Relaxed structures: Fm-3m LaBi(100) on Fm-3m Cu(111)

4 cells of LaBi(100) on 15 of Cu(111), with [01-1] along [3-41]; the film is strained by −1.1% and −4.8% in the plane and +0.4% along its normal. The learned potential PET-MAD placed the film on the substrate, for up to three pairs of terminations. DFT then relaxed up to 6 Å on each side of the interface, with the rest of the substrate held and the rest of the film rigid, and the same atoms of each slab alone.

The interface (16 Bi, 90 Cu and 16 La atoms), relaxed in r2SCAN+rVV10:
122
Lattice="-2.5239 8.7432 0 -8.8338 -2.1858 0 0 0 35.84" pbc="T T F"
Cu -7.571 -1.462 6.575
Cu -8.833 0.724 6.575
Cu -6.309 0.724 6.575
Cu -3.785 0.724 6.575
Cu -1.261 0.724 6.575
Cu -10.095 2.909 6.575
Cu -7.571 2.909 6.575
Cu -5.047 2.909 6.575
Cu -2.523 2.909 6.575
Cu -8.833 5.095 6.575
Cu -6.309 5.095 6.575
Cu -3.785 5.095 6.575
Cu -7.571 7.281 6.575
Cu -5.047 7.281 6.575
Cu -2.523 7.281 6.575
Cu -8.834 -0.734 8.602
Cu -6.31 -0.734 8.602
Cu -3.786 -0.734 8.602
Cu -7.572 1.452 8.602
Cu -5.048 1.452 8.602
Cu -2.524 1.452 8.602
Cu -8.834 3.638 8.602
Cu -6.31 3.638 8.602
Cu -3.786 3.638 8.602
Cu -1.262 3.638 8.602
Cu -10.096 5.823 8.602
Cu -7.572 5.824 8.602
Cu -5.048 5.824 8.602
Cu -2.524 5.824 8.602
Cu -3.786 8.009 8.602
Cu -8.829 -2.184 10.635
Cu -7.567 0.002 10.635
Cu -5.043 0.002 10.635
Cu -2.519 0.002 10.635
Cu -8.829 2.188 10.635
Cu -6.305 2.188 10.635
Cu -3.781 2.188 10.635
Cu -1.257 2.188 10.635
Cu -10.091 4.374 10.635
Cu -7.567 4.374 10.635
Cu -5.043 4.374 10.635
Cu -2.519 4.374 10.635
Cu -8.829 6.559 10.635
Cu -6.305 6.559 10.635
Cu -3.781 6.559 10.635
Cu -7.576 -1.446 12.679
Cu -8.83 0.731 12.703
Cu -6.302 0.731 12.686
Cu -3.785 0.733 12.704
Cu -1.259 0.731 12.683
Cu -10.093 2.918 12.698
Cu -7.569 2.919 12.665
Cu -5.041 2.913 12.687
Cu -2.511 2.913 12.682
Cu -8.831 5.104 12.699
Cu -6.305 5.103 12.703
Cu -3.793 5.107 12.679
Cu -7.56 7.282 12.682
Cu -5.044 7.29 12.685
Cu -2.515 7.286 12.686
Cu -6.284 -0.751 14.698
Cu -8.859 -0.732 14.746
Cu -3.773 -0.732 14.745
Cu -7.557 1.474 14.719
Cu -2.509 1.454 14.743
Cu -8.798 3.628 14.728
Cu -6.309 3.629 14.719
Cu -3.75 3.642 14.697
Cu -2.545 5.82 14.724
Cu -10.095 5.861 14.725
Cu -3.771 8.012 14.726
Cu -5.055 1.463 14.758
Cu -1.249 3.653 14.765
Cu -7.568 5.819 14.765
Cu -5.052 5.859 14.75
Cu -10.066 4.361 16.628
Cu -7.552 -0.007 16.651
Cu -5.026 4.364 16.66
Cu -5.049 -0.03 16.766
Cu -2.507 -0.002 16.793
Cu -8.797 2.173 16.85
Cu -6.262 2.161 16.844
Cu -3.758 2.208 16.75
Cu -1.258 2.191 16.837
Cu -7.534 4.352 16.848
Cu -2.516 4.403 16.835
Cu -8.848 6.54 16.833
Cu -11.338 6.552 16.827
Cu -6.303 6.559 16.833
Cu -3.763 6.56 16.826
Bi -3.64 7.98 19.303
La -8.236 -0.272 19.448
Bi -6.826 2.538 19.441
Bi -2.239 3.517 19.377
La -9.638 4.16 19.427
Bi -7.907 6.823 19.363
La -3.94 0.874 19.483
La -5.099 5.163 19.455
La -2.307 3.574 22.748
Bi -9.586 4.132 22.745
La -7.988 6.852 22.745
La -3.585 7.952 22.733
Bi -8.302 -0.256 22.754
Bi -3.901 0.85 22.771
La -6.744 2.49 22.762
Bi -5.146 5.213 22.758
La -8.311 -0.248 26.09
La -3.894 0.845 26.09
Bi -6.736 2.484 26.055
Bi -2.319 3.577 26.055
La -9.573 4.124 26.09
La -5.156 5.217 26.09
Bi -7.997 6.856 26.055
Bi -3.58 7.949 26.055
La -6.734 2.489 29.277
La -2.317 3.582 29.277
La -7.996 6.861 29.277
La -3.579 7.954 29.277
Bi -8.31 -0.245 29.413
Bi -3.893 0.847 29.413
Bi -9.572 4.126 29.413
Bi -5.155 5.219 29.413

The strained slab of Fm-3m LaBi(100) alone (16 Bi and 16 La atoms), relaxed in r2SCAN+rVV10:
32
Lattice="-2.5239 8.7432 0 -8.8338 -2.1858 0 0 0 23.04" pbc="T T F"
Bi -6.735 2.488 6.458
Bi -2.318 3.581 6.456
Bi -7.997 6.86 6.456
Bi -3.58 7.953 6.458
La -8.312 -0.244 6.625
La -3.895 0.848 6.625
La -9.574 4.127 6.625
La -5.158 5.22 6.625
La -6.736 2.487 9.85
La -2.319 3.58 9.847
La -7.997 6.858 9.848
La -3.581 7.951 9.85
Bi -8.313 -0.246 9.889
Bi -3.896 0.848 9.89
Bi -9.575 4.126 9.89
Bi -5.157 5.219 9.89
La -8.31 -0.247 13.215
La -3.893 0.845 13.215
Bi -6.734 2.485 13.18
Bi -2.318 3.577 13.18
La -9.572 4.124 13.215
La -5.155 5.217 13.215
Bi -7.996 6.856 13.18
Bi -3.58 7.949 13.18
La -6.733 2.49 16.402
La -2.316 3.583 16.402
La -7.995 6.862 16.402
La -3.578 7.954 16.402
Bi -8.309 -0.245 16.538
Bi -3.892 0.848 16.538
Bi -9.571 4.127 16.538
Bi -5.154 5.22 16.538
